Relaxed point defects in Er6PtI10 (P-1)

Each is one defect in a periodic cell, named by the atoms that it adds and removes. Nearby atoms may have rearranged, and its site needn't be the most stable one. Unless it was free, the lattice is the bulk crystal's, which may come from another functional.

Pt in place of one Er atom (Er17I30Pt4, charge +1), loosely relaxed in r2SCAN+rVV10:
51
Lattice="-3.9069 -5.8828 -8.8411 -8.6938 -3.265 8.8475 -9.979 9.1614 0.0108" pbc="T T T"
Er -14.891 2.189 -6.647
I -10.135 -2.522 -6.477
I -6.578 -4.517 -5.696
I -12.593 2.624 -4.751
I -16.332 0.739 -4.324
I -8.757 0.701 -4.125
I -12.208 -1.299 -3.3
I -4.856 -1.28 -3.152
I -8.84 -3.319 -2.4
I -11.254 5.846 -2.436
Pt -14.624 -0.117 -2.228
Er -6.477 1.133 -2.123
Er -17.192 -0.579 -1.766
I -12.665 -5.141 -1.692
I -7.599 4.017 -1.637
Er -9.719 -0.608 -1.473
Er -2.142 -0.627 -1.501
I -15.121 3.989 -1.464
Er -13.907 -2.386 -1.073
Er -6.508 -2.421 -0.765
I -18.676 1.996 -0.822
I -3.748 2.024 -0.819
Er -8.96 6.809 -0.763
I -11.379 1.95 -0.733
Pt -12.58 -9.109 -0.014
Pt -7.536 -0.009 0.022
Pt -15 0.155 0.248
Er -8.597 2.374 0.747
Er -13.61 -6.751 0.774
I -3.76 -1.973 0.809
I -18.659 -1.868 0.755
I -11.416 -1.925 0.844
Er -16.072 2.515 0.926
I -14.952 -3.808 1.522
Er -5.372 0.648 1.504
Er -20.425 0.667 1.54
I -9.881 5.174 1.635
I -7.508 -3.984 1.713
Er -12.816 0.735 1.666
Er -8.573 -1.121 2.198
Er -16.087 -1.073 2.346
I -11.277 -5.736 2.359
I -13.754 3.362 2.563
I -17.71 1.342 3.23
I -10.165 1.327 3.239
I -13.764 -0.677 4.212
I -6.264 -0.665 4.156
I -9.954 -2.539 4.712
I -16.014 4.625 5.663
I -12.54 2.47 6.543
Er -7.624 -2.102 6.666

Pt in place of one Er atom (Er17I30Pt4, charge -1, atomic moments summing to 1.5 μB), relaxed in r2SCAN+rVV10:
51
Lattice="-3.9069 -5.8828 -8.8411 -8.6938 -3.265 8.8475 -9.979 9.1614 0.0108" pbc="T T T"
Er -14.894 2.173 -6.628
I -10.133 -2.529 -6.467
I -6.577 -4.531 -5.694
I -12.599 2.61 -4.737
I -16.424 0.759 -4.356
I -8.757 0.698 -4.113
I -12.167 -1.324 -3.27
I -4.846 -1.262 -3.158
I -8.806 -3.303 -2.408
I -11.243 5.865 -2.448
Pt -14.622 -0.044 -2.324
Er -6.477 1.149 -2.127
I -12.635 -5.097 -1.64
Er -17.115 -0.532 -1.638
I -7.603 4.033 -1.638
Er -9.702 -0.594 -1.458
Er -2.131 -0.607 -1.478
I -15.118 4.054 -1.521
Er -13.968 -2.251 -0.994
Er -6.492 -2.393 -0.752
I -18.732 2.043 -0.819
I -11.327 1.991 -0.759
I -3.74 2.026 -0.826
Er -8.952 6.827 -0.754
Pt -12.585 -9.113 0.001
Pt -7.527 0.003 0.021
Pt -15.023 0.098 0.236
Er -13.603 -6.754 0.775
I -3.752 -1.972 0.802
I -18.755 -1.936 0.806
Er -8.598 2.364 0.754
Er -16.035 2.46 0.829
I -11.35 -1.97 0.854
Er -20.424 0.64 1.53
Er -5.378 0.64 1.484
I -14.951 -3.922 1.581
Er -12.842 0.692 1.569
I -9.919 5.157 1.623
I -7.51 -3.993 1.707
Er -8.572 -1.12 2.183
Er -16.105 -1.155 2.257
I -11.28 -5.775 2.404
I -13.764 3.329 2.553
I -17.692 1.311 3.186
I -10.173 1.322 3.241
I -13.785 -0.677 4.178
I -6.276 -0.647 4.159
I -9.944 -2.535 4.719
I -15.994 4.652 5.696
I -12.549 2.481 6.58
Er -7.629 -2.082 6.691

Pt in place of one Er atom (Er17I30Pt4, charge -3), loosely relaxed in r2SCAN+rVV10:
51
Lattice="-3.9069 -5.8828 -8.8411 -8.6938 -3.265 8.8475 -9.979 9.1614 0.0108" pbc="T T T"
Er -14.852 2.15 -6.553
I -10.215 -2.71 -6.24
I -6.62 -4.599 -5.643
I -12.705 2.6 -4.584
I -16.358 0.614 -4.154
I -8.796 0.734 -4.056
I -12.417 -1.275 -3.104
I -4.863 -1.263 -3.141
I -8.78 -3.154 -2.514
I -11.125 5.865 -2.358
Er -14.137 1.16 -2.179
Er -6.463 1.166 -2.12
I -12.63 -5.078 -1.565
I -7.584 3.985 -1.618
Er -2.051 -0.626 -1.503
I -14.962 4.125 -1.523
Er -9.712 -0.57 -1.42
Er -17.574 -0.553 -1.296
I -18.525 2.48 -1.186
Er -14.174 -2.345 -0.772
I -11.32 2.031 -0.798
I -3.702 2.014 -0.793
Er -6.491 -2.339 -0.744
Er -8.711 6.914 -0.651
Pt -15.168 0.014 0.009
Pt -7.538 0.01 0.033
Pt -19.939 -0.009 0.107
Pt -0.129 0.004 0.056
I -11.342 -1.998 0.847
I -3.713 -1.993 0.827
Er -16.222 2.35 0.785
Er -8.572 2.369 0.799
Er -13.449 -6.739 0.936
I -18.552 -2.608 0.94
Er -13.004 0.61 1.451
Er -5.359 0.595 1.485
I -7.507 -3.97 1.633
I -14.932 -4.002 1.698
I -9.862 5.13 1.673
Er -16.251 -1.111 2.163
Er -8.609 -1.149 2.196
I -13.8 3.324 2.378
I -11.249 -5.815 2.497
I -17.73 1.29 3.187
I -10.257 1.282 3.161
I -13.853 -0.705 4.14
I -6.303 -0.688 4.116
I -9.848 -2.503 4.78
I -16.111 4.535 5.48
I -12.509 2.639 6.35
Er -7.382 -2.121 6.877

Pt in place of one Er atom (Er17I30Pt4, charge -2, atomic moments summing to 0.8 μB), relaxed in r2SCAN+rVV10:
51
Lattice="-3.9069 -5.8828 -8.8411 -8.6938 -3.265 8.8475 -9.979 9.1614 0.0108" pbc="T T T"
Er -14.891 2.181 -6.638
I -10.131 -2.556 -6.437
I -6.572 -4.512 -5.721
I -12.612 2.636 -4.733
I -16.448 0.827 -4.432
I -8.762 0.703 -4.098
I -12.183 -1.272 -3.221
I -4.839 -1.256 -3.168
I -8.805 -3.294 -2.416
Pt -14.842 0.041 -2.353
I -11.229 5.865 -2.445
Er -6.476 1.153 -2.133
I -12.627 -5.084 -1.64
I -7.595 4.03 -1.626
I -15.119 4.066 -1.575
Er -17.163 -0.625 -1.516
Er -2.116 -0.604 -1.486
Er -9.708 -0.589 -1.448
Er -14.012 -2.161 -0.97
Er -6.484 -2.394 -0.767
I -18.736 2.027 -0.814
I -3.736 2.014 -0.828
I -11.293 2.008 -0.744
Er -8.931 6.834 -0.747
Pt -12.574 -9.105 -0.012
Pt -7.517 -0.001 0.018
Pt -15.001 0.071 0.264
Er -13.594 -6.743 0.756
I -3.746 -1.97 0.764
Er -15.969 2.412 0.778
Er -8.593 2.355 0.762
I -18.84 -2.007 0.892
I -11.321 -1.983 0.866
Er -20.415 0.639 1.524
Er -5.366 0.629 1.473
I -14.929 -3.947 1.588
Er -12.832 0.701 1.586
I -9.93 5.152 1.62
I -7.476 -3.999 1.68
Er -16.125 -1.181 2.227
Er -8.564 -1.14 2.172
I -11.275 -5.776 2.404
I -13.74 3.359 2.553
I -17.686 1.317 3.156
I -10.134 1.316 3.252
I -13.802 -0.685 4.194
I -6.269 -0.648 4.15
I -9.921 -2.55 4.709
I -15.982 4.644 5.706
I -12.551 2.43 6.597
Er -7.61 -2.069 6.689

Pt in place of one Er atom (Er17I30Pt4, charge -4, atomic moments summing to 0.7 μB), loosely relaxed in r2SCAN+rVV10:
51
Lattice="-3.9069 -5.8828 -8.8411 -8.6938 -3.265 8.8475 -9.979 9.1614 0.0108" pbc="T T T"
Pt -4.014 -5.865 -8.756
I -9.803 0.461 -7.953
Er -14.834 2.144 -6.557
I -10.299 -2.78 -6.155
I -6.629 -4.613 -5.624
I -12.69 2.619 -4.569
I -16.301 0.535 -4.203
I -8.819 0.759 -4.062
I -12.427 -1.256 -3.091
I -4.847 -1.239 -3.126
I -8.786 -3.095 -2.541
I -11.09 5.885 -2.339
Er -14.147 1.175 -2.185
Er -6.47 1.18 -2.12
Er -11.207 -7.994 -1.86
I -12.637 -5.069 -1.566
I -7.629 3.97 -1.612
Er -2.024 -0.609 -1.483
I -14.907 4.148 -1.496
Er -9.722 -0.544 -1.422
I -18.401 2.541 -1.444
Er -17.578 -0.556 -1.314
Er -14.185 -2.353 -0.761
I -11.35 2.032 -0.769
I -3.726 2.03 -0.775
Er -6.486 -2.332 -0.748
Er -8.638 6.973 -0.585
Pt -15.172 0.01 -0.01
Pt -7.545 0.011 0.027
Pt -19.841 0.015 0.143
Er -16.323 2.305 0.733
I -11.361 -1.983 0.845
I -3.725 -1.975 0.832
Er -8.595 2.357 0.802
Er -13.439 -6.747 0.944
Er -13.055 0.617 1.469
Er -5.37 0.593 1.487
I -7.574 -3.994 1.583
I -14.895 -3.984 1.734
I -9.87 5.114 1.673
Er -16.355 -1.095 2.097
Er -8.633 -1.16 2.175
I -13.873 3.322 2.363
I -11.231 -5.811 2.525
I -10.29 1.264 3.16
I -17.64 1.344 3.283
I -6.33 -0.758 4.067
I -13.91 -0.702 4.129
I -9.816 -2.495 4.789
I -16.101 4.557 5.495
I -12.484 2.609 6.325

Pt in place of one I atom (Er18I29Pt4, charge +1), relaxed in r2SCAN+rVV10:
51
Lattice="-3.9069 -5.8828 -8.8411 -8.6938 -3.265 8.8475 -9.979 9.1614 0.0108" pbc="T T T"
Er -14.949 2.095 -6.591
I -10.131 -2.563 -6.402
I -6.581 -4.632 -5.703
I -12.656 2.562 -4.662
I -16.32 0.683 -4.104
I -8.763 0.705 -4.135
I -12.393 -1.276 -3.152
I -4.859 -1.294 -3.203
I -8.802 -3.315 -2.476
I -11.227 5.875 -2.482
Er -6.468 1.161 -2.153
Er -14.011 1.152 -2.14
I -12.644 -5.148 -1.634
I -15.085 4.026 -1.622
I -7.588 4.049 -1.601
Er -2.2 -0.655 -1.536
Er -17.242 -0.623 -1.453
Er -9.692 -0.633 -1.501
Er -14.046 -2.395 -0.777
Er -6.503 -2.389 -0.8
I -11.286 2.021 -0.817
I -3.704 1.987 -0.846
I -18.796 2.061 -0.847
Er -8.965 6.861 -0.757
Pt -15.056 -0.002 0.012
Pt -7.522 -0.002 -0.013
Pt -9.982 9.143 -0.009
I -11.294 -2.06 0.823
I -3.764 -2.042 0.822
Er -16.073 2.39 0.792
Er -8.535 2.382 0.777
Er -13.417 -6.762 0.914
I -18.887 -1.93 0.868
Er -12.885 0.614 1.506
Er -5.345 0.633 1.462
I -7.521 -4.038 1.61
Er -20.442 0.933 1.643
I -9.937 5.17 1.618
I -14.905 -4.012 1.667
Er -8.576 -1.165 2.128
Er -16.11 -1.153 2.153
Pt -11.445 -6.028 2.389
I -13.762 3.313 2.462
I -17.679 1.316 3.194
I -10.188 1.266 3.156
I -13.825 -0.679 4.145
I -6.267 -0.7 4.092
I -9.941 -2.595 4.679
I -16.022 4.641 5.709
I -12.457 2.568 6.41
Er -7.619 -2.05 6.619

Pt in place of one I atom (Er18I29Pt4, charge -1), relaxed in r2SCAN+rVV10:
51
Lattice="-3.9069 -5.8828 -8.8411 -8.6938 -3.265 8.8475 -9.979 9.1614 0.0108" pbc="T T T"
Er -14.947 2.138 -6.676
I -10.164 -2.582 -6.421
I -6.623 -4.614 -5.702
I -12.651 2.632 -4.711
I -8.796 0.686 -4.16
I -16.291 0.705 -4.122
I -12.424 -1.236 -3.273
I -4.898 -1.295 -3.139
I -8.892 -3.305 -2.475
I -11.248 5.882 -2.475
Er -6.569 1.127 -2.175
Er -13.971 1.178 -2.155
I -12.556 -5.122 -1.591
I -15.12 4.039 -1.62
I -7.554 4.043 -1.613
Er -2.167 -0.612 -1.472
Er -17.092 -0.679 -1.443
Er -9.912 -0.677 -1.322
I -11.282 2.173 -0.9
Er -6.621 -2.385 -0.783
I -18.745 1.982 -0.829
I -3.812 1.986 -0.802
Er -8.944 6.81 -0.776
Er -13.762 -2.287 -0.662
Pt -14.977 0.012 0.027
Pt -7.608 -0.004 -0.013
Pt -11.297 -1.777 0.733
Er -13.622 -6.783 0.768
I -3.808 -2.038 0.826
Er -15.969 2.358 0.831
Er -8.594 2.371 0.77
I -18.795 -2.007 0.855
Er -12.686 0.478 1.423
Er -5.479 0.556 1.497
Er -20.416 0.65 1.47
I -14.96 -4.033 1.643
I -7.484 -4.049 1.643
I -9.941 5.163 1.622
Er -8.854 -1.189 2.038
Er -16.012 -1.164 2.202
I -11.291 -5.791 2.408
I -13.677 3.273 2.47
I -17.694 1.268 3.165
I -10.139 1.354 3.237
I -6.389 -0.744 4.111
I -13.774 -0.672 4.192
I -10.01 -2.561 4.723
I -15.946 4.606 5.709
I -12.284 2.546 6.472
Er -7.648 -2.123 6.661
Pt -8.693 -3.264 8.84

Pt in place of one I atom (Er18I29Pt4, charge -3, atomic moments summing to 1.2 μB), relaxed in r2SCAN+rVV10:
51
Lattice="-3.9069 -5.8828 -8.8411 -8.6938 -3.265 8.8475 -9.979 9.1614 0.0108" pbc="T T T"
Er -14.943 2.111 -6.674
I -10.195 -2.603 -6.443
I -6.627 -4.652 -5.704
I -12.645 2.6 -4.716
I -8.789 0.679 -4.171
I -16.257 0.689 -4.108
I -12.433 -1.248 -3.335
I -4.881 -1.309 -3.138
I -8.855 -3.314 -2.563
I -11.232 5.9 -2.496
Er -6.575 1.112 -2.173
Er -13.918 1.128 -2.098
I -12.574 -5.166 -1.602
I -15.115 4.019 -1.633
I -7.562 4.043 -1.582
Er -2.159 -0.612 -1.467
Er -17.05 -0.687 -1.417
Er -9.967 -0.69 -1.344
I -11.276 2.231 -0.924
Er -6.652 -2.41 -0.797
I -18.732 1.963 -0.841
I -3.816 1.963 -0.791
Er -8.936 6.808 -0.764
Er -13.634 -2.287 -0.609
Pt -7.613 -0.047 -0.037
Pt -9.979 9.15 0.014
Pt -14.968 0.004 0.068
Pt -11.302 -1.739 0.719
Er -13.63 -6.798 0.772
I -3.803 -2.043 0.813
Er -15.955 2.349 0.835
Er -8.64 2.286 0.757
I -18.794 -2.012 0.859
Er -12.623 0.484 1.431
Er -5.518 0.53 1.486
Er -20.415 0.646 1.466
I -14.996 -4.074 1.646
I -7.468 -4.069 1.64
I -9.932 5.146 1.61
Er -8.979 -1.214 2.012
Er -15.965 -1.182 2.219
I -11.292 -5.791 2.373
I -13.67 3.292 2.468
I -17.701 1.254 3.162
I -10.133 1.403 3.284
I -6.422 -0.77 4.098
I -13.804 -0.619 4.26
I -10.016 -2.577 4.743
I -15.939 4.598 5.721
I -12.255 2.546 6.511
Er -7.66 -2.126 6.671

Pt in place of one I atom (Er18I29Pt4, charge -2, atomic moments summing to 0.6 μB), loosely relaxed in r2SCAN+rVV10:
51
Lattice="-3.9069 -5.8828 -8.8411 -8.6938 -3.265 8.8475 -9.979 9.1614 0.0108" pbc="T T T"
Er -14.95 2.127 -6.683
I -10.179 -2.585 -6.426
I -6.618 -4.628 -5.703
I -12.644 2.609 -4.729
I -8.786 0.688 -4.167
I -16.279 0.706 -4.12
I -12.406 -1.229 -3.265
I -4.886 -1.301 -3.14
I -8.88 -3.299 -2.517
I -11.24 5.9 -2.491
Er -6.571 1.119 -2.176
Er -13.95 1.175 -2.143
I -12.579 -5.163 -1.615
I -15.123 4.037 -1.623
I -7.558 4.042 -1.6
Er -2.169 -0.605 -1.473
Er -17.063 -0.671 -1.422
Er -9.942 -0.688 -1.268
I -11.287 2.201 -0.912
Er -6.646 -2.389 -0.795
I -18.74 1.978 -0.831
I -3.815 1.985 -0.802
Er -8.939 6.812 -0.775
Er -13.73 -2.331 -0.658
Pt -14.941 0.007 0.038
Pt -7.588 -0.017 -0.017
Pt -11.349 -1.748 0.735
Er -13.631 -6.786 0.759
I -3.806 -2.039 0.815
Er -15.959 2.348 0.831
Er -8.612 2.321 0.772
I -18.794 -2.004 0.855
Er -12.641 0.522 1.457
Er -20.42 0.65 1.461
Er -5.484 0.553 1.496
I -7.463 -4.055 1.636
I -9.934 5.161 1.616
I -14.986 -4.049 1.654
Er -8.933 -1.174 2.015
Er -15.988 -1.161 2.198
I -11.291 -5.79 2.378
I -13.683 3.3 2.478
I -17.701 1.266 3.162
I -10.123 1.421 3.29
I -6.407 -0.736 4.108
I -13.775 -0.665 4.206
I -10.017 -2.567 4.719
I -15.938 4.612 5.717
I -12.296 2.547 6.48
Er -7.652 -2.118 6.66
Pt -8.698 -3.268 8.838

I in place of one Er atom (Er17I31Pt3, charge -2), loosely relaxed in r2SCAN+rVV10:
51
Lattice="-3.9069 -5.8828 -8.8411 -8.6938 -3.265 8.8475 -9.979 9.1614 0.0108" pbc="T T T"
Pt -3.914 -5.873 -8.808
I -10.08 -2.463 -6.609
Er -14.929 2.154 -6.576
I -6.579 -4.502 -5.669
I -12.529 2.57 -4.797
I -17.07 0.934 -4.49
I -8.762 0.624 -4.099
I -11.855 -1.902 -3.213
I -4.83 -1.262 -3.16
I -8.56 -3.398 -2.371
I -14.336 0.427 -2.396
I -11.258 5.846 -2.421
Er -6.477 1.134 -2.129
Er -17.1 -0.38 -1.703
I -12.793 -5.18 -1.572
I -7.613 4.028 -1.648
Er -9.635 -0.723 -1.453
Er -2.128 -0.601 -1.48
I -15.014 4.089 -1.435
Er -13.947 -2.196 -0.961
I -11.251 1.908 -0.782
I -3.752 2.04 -0.835
I -18.817 2.107 -0.794
Er -6.398 -2.385 -0.678
Er -8.969 6.811 -0.711
Pt -7.5 -0.008 0.041
Pt -15.116 0.024 0.248
I -18.739 -1.914 0.691
Er -13.626 -6.785 0.819
I -3.709 -1.948 0.761
Er -8.594 2.342 0.751
I -11.304 -2.047 0.882
Er -16.051 2.451 0.858
I -14.966 -3.935 1.498
Er -20.412 0.633 1.503
Er -12.864 0.644 1.54
Er -5.371 0.645 1.514
I -9.965 5.133 1.678
I -7.436 -3.966 1.783
Er -16.136 -1.19 2.224
Er -8.592 -1.132 2.188
I -11.297 -5.802 2.451
I -13.724 3.324 2.53
I -17.713 1.289 3.208
I -10.201 1.304 3.205
I -13.823 -0.674 4.181
I -6.526 -0.344 4.243
I -9.952 -2.556 4.722
I -16.066 4.639 5.731
I -12.451 2.666 6.379
Er -7.651 -2.079 6.724

I in place of one Er atom (Er17I31Pt3, charge -4), relaxed in r2SCAN+rVV10:
51
Lattice="-3.9069 -5.8828 -8.8411 -8.6938 -3.265 8.8475 -9.979 9.1614 0.0108" pbc="T T T"
Er -14.687 2.243 -6.642
I -10.122 -2.633 -6.292
I -6.514 -4.622 -5.665
I -12.616 2.55 -4.416
I -16.22 0.659 -4.185
I -8.79 0.734 -4.089
I -5.224 -1.377 -3.345
I -12.352 -1.293 -3.127
I -8.805 -3.274 -2.407
I -11.168 5.793 -2.38
Er -14.018 1.142 -2.141
Er -6.42 1.164 -2.096
Er -2.567 -0.76 -1.769
I -12.611 -5.117 -1.564
I -7.59 4.012 -1.637
I -15.002 4.078 -1.524
Er -17.27 -0.598 -1.42
Er -9.659 -0.591 -1.43
I -18.51 2.231 -1.196
Er -14.041 -2.366 -0.757
I -11.267 2.033 -0.758
I -3.763 2.033 -0.824
Er -6.452 -2.336 -0.698
Er -8.891 6.981 -0.622
Pt -0.649 -0.115 -0.399
Pt -15.063 -0.008 0.039
Pt -7.518 0.017 0.05
I -18.582 -2.428 0.707
Er -16.137 2.337 0.795
Er -8.505 2.398 0.795
Er -13.364 -6.817 0.929
I -11.291 -1.981 0.859
I -3.764 -2.035 0.852
I -20.846 0.449 1.061
Er -12.918 0.618 1.492
Er -5.305 0.591 1.472
I -15.029 -4.051 1.592
I -7.551 -4.04 1.647
I -9.89 5.152 1.653
Er -16.173 -1.158 2.161
Er -8.557 -1.149 2.217
I -13.768 3.324 2.463
I -11.403 -5.435 2.672
I -17.56 1.3 3.245
I -10.184 1.311 3.181
I -13.775 -0.771 4.128
I -6.252 -0.682 4.139
I -9.824 -2.441 4.777
I -16 4.649 5.712
I -12.364 2.608 6.289
Er -7.523 -2.073 6.928

I in place of one Er atom (Er17I31Pt3, charge -1, atomic moments summing to 0.8 μB), loosely relaxed in r2SCAN+rVV10:
51
Lattice="-3.9069 -5.8828 -8.8411 -8.6938 -3.265 8.8475 -9.979 9.1614 0.0108" pbc="T T T"
Pt -3.915 -5.872 -8.815
I -10.084 -2.464 -6.585
Er -14.928 2.153 -6.588
I -6.585 -4.513 -5.665
I -12.536 2.566 -4.791
I -17.1 0.882 -4.543
I -8.763 0.642 -4.102
I -11.871 -1.867 -3.2
I -4.834 -1.261 -3.161
I -8.581 -3.391 -2.374
I -14.388 0.446 -2.394
I -11.257 5.848 -2.432
Er -6.476 1.129 -2.116
Er -17.156 -0.364 -1.773
I -12.796 -5.169 -1.557
I -7.608 4.024 -1.646
Er -2.129 -0.598 -1.495
Er -9.623 -0.717 -1.45
I -15.026 4.07 -1.435
Er -13.886 -2.188 -0.939
I -11.264 1.896 -0.759
I -3.751 2.041 -0.831
I -18.797 2.106 -0.8
Er -6.404 -2.387 -0.691
Er -8.981 6.803 -0.714
Pt -7.497 -0.013 0.048
Pt -15.087 0.034 0.244
I -18.726 -1.894 0.678
I -3.707 -1.942 0.739
Er -13.626 -6.794 0.829
Er -8.581 2.343 0.756
Er -16.079 2.433 0.827
I -11.302 -2.046 0.889
I -14.961 -3.888 1.499
Er -20.428 0.632 1.51
Er -5.369 0.647 1.517
Er -12.792 0.633 1.583
I -9.968 5.129 1.678
I -7.426 -3.985 1.77
Er -16.152 -1.176 2.248
Er -8.569 -1.14 2.197
I -11.29 -5.799 2.439
I -13.769 3.257 2.533
I -17.7 1.294 3.193
I -10.187 1.299 3.221
I -13.82 -0.678 4.18
I -6.516 -0.348 4.254
I -9.946 -2.557 4.715
I -16.067 4.635 5.73
I -12.413 2.706 6.424
Er -7.663 -2.077 6.718

I in place of one Er atom (Er17I31Pt3, charge -3, atomic moments summing to 0.6 μB), loosely relaxed in r2SCAN+rVV10:
51
Lattice="-3.9069 -5.8828 -8.8411 -8.6938 -3.265 8.8475 -9.979 9.1614 0.0108" pbc="T T T"
Er -14.737 2.255 -6.61
I -10.133 -2.63 -6.299
I -6.56 -4.607 -5.64
I -12.64 2.58 -4.425
I -16.216 0.643 -4.189
I -8.805 0.727 -4.099
I -5.178 -1.361 -3.294
I -12.351 -1.28 -3.12
I -8.811 -3.271 -2.413
I -11.164 5.779 -2.399
Er -14.008 1.158 -2.137
Er -6.453 1.172 -2.118
Er -2.473 -0.758 -1.754
I -7.611 4.007 -1.633
I -12.586 -5.111 -1.54
I -14.999 4.081 -1.519
Er -17.24 -0.607 -1.435
Er -9.669 -0.59 -1.434
I -18.487 2.227 -1.251
Er -14.025 -2.366 -0.751
I -3.772 2.017 -0.839
Er -6.477 -2.356 -0.698
I -11.27 2.037 -0.75
Er -8.923 6.933 -0.65
Pt -0.582 -0.093 -0.333
Pt -15.061 -0.011 0.032
Pt -7.517 0.013 0.037
I -18.561 -2.462 0.67
I -3.763 -2.029 0.842
Er -16.137 2.337 0.795
Er -8.514 2.385 0.804
Er -13.417 -6.794 0.949
I -11.294 -1.977 0.861
I -20.762 0.462 1.055
Er -12.926 0.622 1.504
Er -5.323 0.595 1.474
I -15.046 -4.054 1.586
I -7.555 -4.044 1.651
I -9.878 5.165 1.675
Er -16.175 -1.155 2.16
Er -8.561 -1.149 2.204
I -13.774 3.329 2.46
I -11.433 -5.453 2.673
I -10.188 1.302 3.181
I -17.546 1.3 3.252
I -13.782 -0.771 4.131
I -6.266 -0.689 4.134
I -9.826 -2.458 4.768
I -16.001 4.649 5.737
I -12.333 2.615 6.279
Er -7.545 -2.062 6.888

I in place of one Pt atom (Er18I31Pt2, charge +1), relaxed in r2SCAN+rVV10:
51
Lattice="-3.9069 -5.8828 -8.8411 -8.6938 -3.265 8.8475 -9.979 9.1614 0.0108" pbc="T T T"
Er -14.996 2.047 -6.564
I -10.132 -2.57 -6.398
I -6.527 -4.612 -5.708
I -12.658 2.587 -4.737
I -16.337 0.702 -4.115
I -8.774 0.695 -4.137
I -4.84 -1.289 -3.196
I -12.378 -1.266 -3.144
I -8.808 -3.319 -2.446
I -11.228 5.892 -2.428
Er -6.461 1.141 -2.175
Er -14.02 1.156 -2.143
I -12.627 -5.146 -1.614
Er -2.265 -0.634 -1.559
I -15.085 4.032 -1.628
I -7.556 4.026 -1.637
Er -9.673 -0.621 -1.471
Er -17.215 -0.616 -1.442
Er -6.503 -2.378 -0.782
Er -14.047 -2.344 -0.759
I -18.865 2.029 -0.788
I -11.273 2.039 -0.84
I -3.705 2.034 -0.85
Er -8.894 6.684 -0.782
Pt -15.067 0.017 0.021
Pt -7.507 -0.004 -0.007
Er -13.679 -6.675 0.791
I -3.709 -2.016 0.8
Er -16.072 2.39 0.796
Er -8.528 2.356 0.772
I -18.865 -2.021 0.855
I -11.304 -2.027 0.854
Er -12.901 0.633 1.486
Er -5.357 0.63 1.453
I -15.016 -4.018 1.646
I -7.487 -4.019 1.644
Er -20.31 0.646 1.572
I -9.943 5.159 1.626
Er -16.112 -1.132 2.187
Er -8.555 -1.142 2.157
I -11.345 -5.879 2.437
I -13.766 3.33 2.461
I -17.733 1.298 3.208
I -10.197 1.28 3.158
I -6.239 -0.685 4.13
I -13.801 -0.681 4.151
I -9.917 -2.574 4.75
I -16.046 4.626 5.722
I -12.443 2.584 6.409
Er -7.579 -2.035 6.578
I -18.67 5.894 8.856

I in place of one Pt atom (Er18I31Pt2, charge -1, atomic moments summing to 1.3 μB), relaxed in r2SCAN+rVV10:
51
Lattice="-3.9069 -5.8828 -8.8411 -8.6938 -3.265 8.8475 -9.979 9.1614 0.0108" pbc="T T T"
Er -15.025 2.027 -6.588
I -10.105 -2.697 -6.354
I -6.523 -4.621 -5.719
I -12.657 2.613 -4.808
I -16.317 0.678 -4.1
I -8.751 0.704 -4.116
I -4.853 -1.32 -3.256
I -12.389 -1.271 -3.138
I -8.765 -3.281 -2.477
I -11.281 6.014 -2.365
Er -6.378 1.115 -2.15
Er -14.043 1.163 -2.153
I -7.603 4.002 -1.665
I -12.641 -5.119 -1.619
I -15.057 4.04 -1.615
Er -9.655 -0.617 -1.472
Er -2.503 -0.536 -1.353
Er -17.373 -0.525 -1.261
I -3.715 2.316 -0.955
I -18.848 2.259 -0.926
Er -14.101 -2.334 -0.762
Er -6.431 -2.346 -0.773
I -11.276 2.036 -0.837
Er -8.883 6.692 -0.753
I -22.558 0.018 0.031
Pt -15.065 0.029 0.023
Pt -7.508 -0.015 -0.014
Er -13.707 -6.686 0.765
I -11.302 -2.025 0.849
Er -8.478 2.346 0.776
Er -16.15 2.357 0.783
I -18.861 -2.288 0.947
I -3.727 -2.269 0.927
Er -5.177 0.535 1.258
Er -20.033 0.564 1.394
Er -12.922 0.63 1.485
I -7.518 -4.031 1.62
I -9.955 5.13 1.627
I -14.968 -3.99 1.681
Er -8.531 -1.15 2.164
Er -16.201 -1.097 2.159
I -11.295 -5.998 2.379
I -13.816 3.293 2.483
I -10.193 1.28 3.15
I -17.695 1.344 3.292
I -13.826 -0.689 4.125
I -6.253 -0.679 4.1
I -9.92 -2.61 4.823
I -16.05 4.638 5.746
I -12.479 2.702 6.374
Er -7.565 -2.01 6.597

I in place of one Pt atom (Er18I31Pt2, charge -3), loosely relaxed in r2SCAN+rVV10:
51
Lattice="-3.9069 -5.8828 -8.8411 -8.6938 -3.265 8.8475 -9.979 9.1614 0.0108" pbc="T T T"
Er -14.667 2.175 -6.522
I -10.049 -2.638 -6.364
I -6.555 -4.671 -5.757
I -12.524 2.628 -4.523
I -16.262 0.724 -4.11
I -8.778 0.724 -4.102
I -5.409 -1.585 -3.647
I -12.383 -1.273 -3.152
I -8.828 -3.35 -2.359
I -11.301 6.014 -2.382
Er -6.375 1.011 -2.053
Er -13.99 1.189 -2.133
Er -3.205 -0.637 -1.914
I -12.594 -5.133 -1.564
I -7.598 4.04 -1.624
I -15.076 4.053 -1.568
Er -9.679 -0.633 -1.472
Er -17.223 -0.565 -1.425
I -3.655 2.239 -0.863
Er -6.411 -2.221 -0.76
I -18.734 2.096 -0.835
I -11.272 2.05 -0.756
Er -14.025 -2.346 -0.744
Er -8.821 6.877 -0.633
I -0.793 -0.186 -0.4
Pt -15.048 0.014 0.038
Pt -7.641 0.016 0.078
Er -16.113 2.366 0.816
Er -8.477 2.421 0.813
Er -13.392 -6.778 0.912
I -3.703 -2.177 0.905
I -18.754 -2.067 0.859
I -11.304 -2.013 0.885
Er -5.28 0.516 1.254
Er -20.532 0.587 1.393
Er -12.899 0.623 1.506
I -15.007 -4.011 1.606
I -7.461 -4.013 1.651
I -9.886 5.175 1.679
Er -8.553 -1.161 2.25
Er -16.135 -1.141 2.196
I -11.178 -5.75 2.508
I -13.789 3.3 2.519
I -17.754 1.286 3.194
I -10.198 1.291 3.196
I -13.807 -0.73 4.179
I -6.257 -0.694 4.161
I -9.925 -2.568 4.836
I -16.016 4.634 5.749
I -12.402 2.649 6.35
Er -7.504 -2.09 6.85
